Relaxed structures: Ta2CoAl3

A uniaxial stress strained Ta2CoAl3 along [11-20]. Positive strain is tensile. Indices refer to the conventional cell of the ordered crystal (R-3m). On the cubic axes of the simpler crystal in which Al and Co aren't told apart, [11-20] is of the type <110>. The atoms and the rest of the lattice relaxed, so that the only stress is the imposed one.

Ta2CoAl3 (R-3m), relaxed in TM (VASP):
{"group": "R-3m", "cell": {"a": 5.042, "c": 11.776}, "sites": [["Al", "9d", 0, 0.5, 0.5], ["Co", "3a", 0, 0, 0], ["Ta", "6c", 0, 0, 0.377]]}

Ta2CoAl3 (R-3m), relaxed in WC (SIESTA):
{"group": "R-3m", "cell": {"a": 5.061, "c": 11.766}, "sites": [["Al", "9d", 0, 0.5, 0.5], ["Co", "3a", 0, 0, 0], ["Ta", "6c", 0, 0, 0.3774]]}

Ta2CoAl3 (R-3m), -0.5% uniaxial strain along [11-20], relaxed in r2SCAN (our DFT code):
{"group": "C2/m", "cell": {"a": 8.395, "b": 5.035, "c": 4.901, "beta": 122.97}, "sites": [["Al", "2c", 0, 0, 0.5], ["Al", "4e", 0.25, 0.25, 0], ["Co", "2a", 0, 0, 0], ["Ta", "4i", 0.1229, 0.5, 0.3769]]}

Ta2CoAl3 (R-3m), -0.5% uniaxial strain along [11-20], relaxed in PBEsol (our DFT code):
{"group": "C2/m", "cell": {"a": 8.353, "b": 5.027, "c": 4.881, "beta": 122.8}, "sites": [["Al", "2c", 0, 0, 0.5], ["Al", "4e", 0.25, 0.25, 0], ["Co", "2a", 0, 0, 0], ["Ta", "4i", 0.1227, 0.5, 0.3772]]}

Ta2CoAl3 (R-3m), -0.5% uniaxial strain along [11-20], relaxed in r2SCAN+rVV10 (our DFT code):
{"group": "C2/m", "cell": {"a": 8.381, "b": 5.024, "c": 4.892, "beta": 123.0}, "sites": [["Al", "2c", 0, 0, 0.5], ["Al", "4e", 0.25, 0.25, 0], ["Co", "2a", 0, 0, 0], ["Ta", "4i", 0.123, 0.5, 0.3769]]}

Ta2CoAl3 (R-3m), -0.5% uniaxial strain along [11-20], relaxed in TM (VASP):
{"group": "C2/m", "cell": {"a": 8.384, "b": 5.017, "c": 4.892, "beta": 123.09}, "sites": [["Al", "2c", 0, 0, 0.5], ["Al", "4e", 0.25, 0.25, 0], ["Co", "2a", 0, 0, 0], ["Ta", "4i", 0.123, 0.5, 0.3768]]}

Ta2CoAl3 (R-3m), -0.5% uniaxial strain along [11-20], relaxed in HSE06 (our DFT code):
{"group": "C2/m", "cell": {"a": 8.373, "b": 5.036, "c": 4.89, "beta": 122.77}, "sites": [["Al", "2c", 0, 0, 0.5], ["Al", "4e", 0.25, 0.25, 0], ["Co", "2a", 0, 0, 0], ["Ta", "4i", 0.1228, 0.5, 0.3758]]}

Ta2CoAl3 (R-3m), +0.5% uniaxial strain along [11-20], relaxed in r2SCAN (our DFT code):
{"group": "C2/m", "cell": {"a": 8.374, "b": 5.086, "c": 4.892, "beta": 122.97}, "sites": [["Al", "2c", 0, 0, 0.5], ["Al", "4e", 0.25, 0.25, 0], ["Co", "2a", 0, 0, 0], ["Ta", "4i", 0.1229, 0.5, 0.3773]]}

Ta2CoAl3 (R-3m), +0.5% uniaxial strain along [11-20], relaxed in PBEsol (our DFT code):
{"group": "C2/m", "cell": {"a": 8.33, "b": 5.077, "c": 4.871, "beta": 122.79}, "sites": [["Al", "2c", 0, 0, 0.5], ["Al", "4e", 0.25, 0.25, 0], ["Co", "2a", 0, 0, 0], ["Ta", "4i", 0.1226, 0.5, 0.3775]]}

Ta2CoAl3 (R-3m), +0.5% uniaxial strain along [11-20], relaxed in r2SCAN+rVV10 (our DFT code):
{"group": "C2/m", "cell": {"a": 8.36, "b": 5.075, "c": 4.883, "beta": 123.0}, "sites": [["Al", "2c", 0, 0, 0.5], ["Al", "4e", 0.25, 0.25, 0], ["Co", "2a", 0, 0, 0], ["Ta", "4i", 0.1229, 0.5, 0.3772]]}

Ta2CoAl3 (R-3m), +0.5% uniaxial strain along [11-20], relaxed in TM (VASP):
{"group": "C2/m", "cell": {"a": 8.362, "b": 5.067, "c": 4.882, "beta": 123.09}, "sites": [["Al", "2c", 0, 0, 0.5], ["Al", "4e", 0.25, 0.25, 0], ["Co", "2a", 0, 0, 0], ["Ta", "4i", 0.123, 0.5, 0.3772]]}

Ta2CoAl3 (R-3m), +0.5% uniaxial strain along [11-20], relaxed in HSE06 (our DFT code):
{"group": "C2/m", "cell": {"a": 8.349, "b": 5.087, "c": 4.883, "beta": 122.87}, "sites": [["Al", "2c", 0, 0, 0.5], ["Al", "4e", 0.25, 0.25, 0], ["Co", "2a", 0, 0, 0], ["Ta", "4i", 0.1236, 0.5, 0.3778]]}

Ta2CoAl3 (R-3m), +1% uniaxial strain along [11-20], relaxed in r2SCAN (our DFT code):
{"group": "C2/m", "cell": {"a": 8.363, "b": 5.111, "c": 4.887, "beta": 122.98}, "sites": [["Al", "2c", 0, 0, 0.5], ["Al", "4e", 0.25, 0.25, 0], ["Co", "2a", 0, 0, 0], ["Ta", "4i", 0.1228, 0.5, 0.3774]]}

Ta2CoAl3 (R-3m), +1% uniaxial strain along [11-20], relaxed in PBEsol (our DFT code):
{"group": "C2/m", "cell": {"a": 8.319, "b": 5.103, "c": 4.866, "beta": 122.78}, "sites": [["Al", "2c", 0, 0, 0.5], ["Al", "4e", 0.25, 0.25, 0], ["Co", "2a", 0, 0, 0], ["Ta", "4i", 0.1225, 0.5, 0.3776]]}

Ta2CoAl3 (R-3m), +1% uniaxial strain along [11-20], relaxed in LDA (VASP):
{"group": "C2/m", "cell": {"a": 8.243, "b": 5.077, "c": 4.827, "beta": 122.56}, "sites": [["Al", "2c", 0, 0, 0.5], ["Al", "4e", 0.25, 0.25, 0], ["Co", "2a", 0, 0, 0], ["Ta", "4i", 0.1223, 0.5, 0.3778]]}

Ta2CoAl3 (R-3m), +1% uniaxial strain along [11-20], relaxed in r2SCAN+rVV10 (our DFT code):
{"group": "C2/m", "cell": {"a": 8.349, "b": 5.1, "c": 4.878, "beta": 123.0}, "sites": [["Al", "2c", 0, 0, 0.5], ["Al", "4e", 0.25, 0.25, 0], ["Co", "2a", 0, 0, 0], ["Ta", "4i", 0.1229, 0.5, 0.3774]]}

Ta2CoAl3 (R-3m), +1% uniaxial strain along [11-20], relaxed in TM (VASP):
{"group": "C2/m", "cell": {"a": 8.351, "b": 5.093, "c": 4.878, "beta": 123.1}, "sites": [["Al", "2c", 0, 0, 0.5], ["Al", "4e", 0.25, 0.25, 0], ["Co", "2a", 0, 0, 0], ["Ta", "4i", 0.123, 0.5, 0.3773]]}

Ta2CoAl3 (R-3m), +1% uniaxial strain along [11-20], relaxed in HSE06 (our DFT code):
{"group": "C2/m", "cell": {"a": 8.338, "b": 5.112, "c": 4.88, "beta": 122.94}, "sites": [["Al", "2c", 0, 0, 0.5], ["Al", "4e", 0.25, 0.25, 0], ["Co", "2a", 0, 0, 0], ["Ta", "4i", 0.124, 0.5, 0.379]]}

Ta2CoAl3 (R-3m), +1% uniaxial strain along [11-20], relaxed in WC (SIESTA):
{"group": "C2/m", "cell": {"a": 8.349, "b": 5.112, "c": 4.881, "beta": 122.87}, "sites": [["Al", "2c", 0, 0, 0.5], ["Al", "4e", 0.25, 0.25, 0], ["Co", "2a", 0, 0, 0], ["Ta", "4i", 0.1225, 0.5, 0.3777]]}

Ta2CoAl3 (R-3m), +1% uniaxial strain along [11-20], other dimensions held, relaxed in r2SCAN (our DFT code):
{"group": "C2/m", "cell": {"a": 8.384, "b": 5.111, "c": 4.896, "beta": 122.97}, "sites": [["Al", "2c", 0, 0, 0.5], ["Al", "4e", 0.25, 0.25, 0], ["Co", "2a", 0, 0, 0], ["Ta", "4i", 0.1228, 0.5, 0.3774]]}

Ta2CoAl3 (R-3m), +1% uniaxial strain along [11-20], other dimensions held, relaxed in PBEsol (our DFT code):
{"group": "C2/m", "cell": {"a": 8.342, "b": 5.103, "c": 4.876, "beta": 122.79}, "sites": [["Al", "2c", 0, 0, 0.5], ["Al", "4e", 0.25, 0.25, 0], ["Co", "2a", 0, 0, 0], ["Ta", "4i", 0.1225, 0.5, 0.3776]]}

Ta2CoAl3 (R-3m), +1% uniaxial strain along [11-20], other dimensions held, relaxed in r2SCAN+rVV10 (our DFT code):
{"group": "C2/m", "cell": {"a": 8.37, "b": 5.1, "c": 4.888, "beta": 122.99}, "sites": [["Al", "2c", 0, 0, 0.5], ["Al", "4e", 0.25, 0.25, 0], ["Co", "2a", 0, 0, 0], ["Ta", "4i", 0.1229, 0.5, 0.3773]]}

Ta2CoAl3 (R-3m), +1% uniaxial strain along [11-20], other dimensions held, relaxed in TM (VASP):
{"group": "C2/m", "cell": {"a": 8.373, "b": 5.093, "c": 4.887, "beta": 123.09}, "sites": [["Al", "2c", 0, 0, 0.5], ["Al", "4e", 0.25, 0.25, 0], ["Co", "2a", 0, 0, 0], ["Ta", "4i", 0.1229, 0.5, 0.3773]]}

Ta2CoAl3 (R-3m), +1% uniaxial strain along [11-20], other dimensions held, relaxed in HSE06 (our DFT code):
{"group": "C2/m", "cell": {"a": 8.36, "b": 5.112, "c": 4.886, "beta": 122.81}, "sites": [["Al", "2c", 0, 0, 0.5], ["Al", "4e", 0.25, 0.25, 0], ["Co", "2a", 0, 0, 0], ["Ta", "4i", 0.1236, 0.5, 0.3782]]}
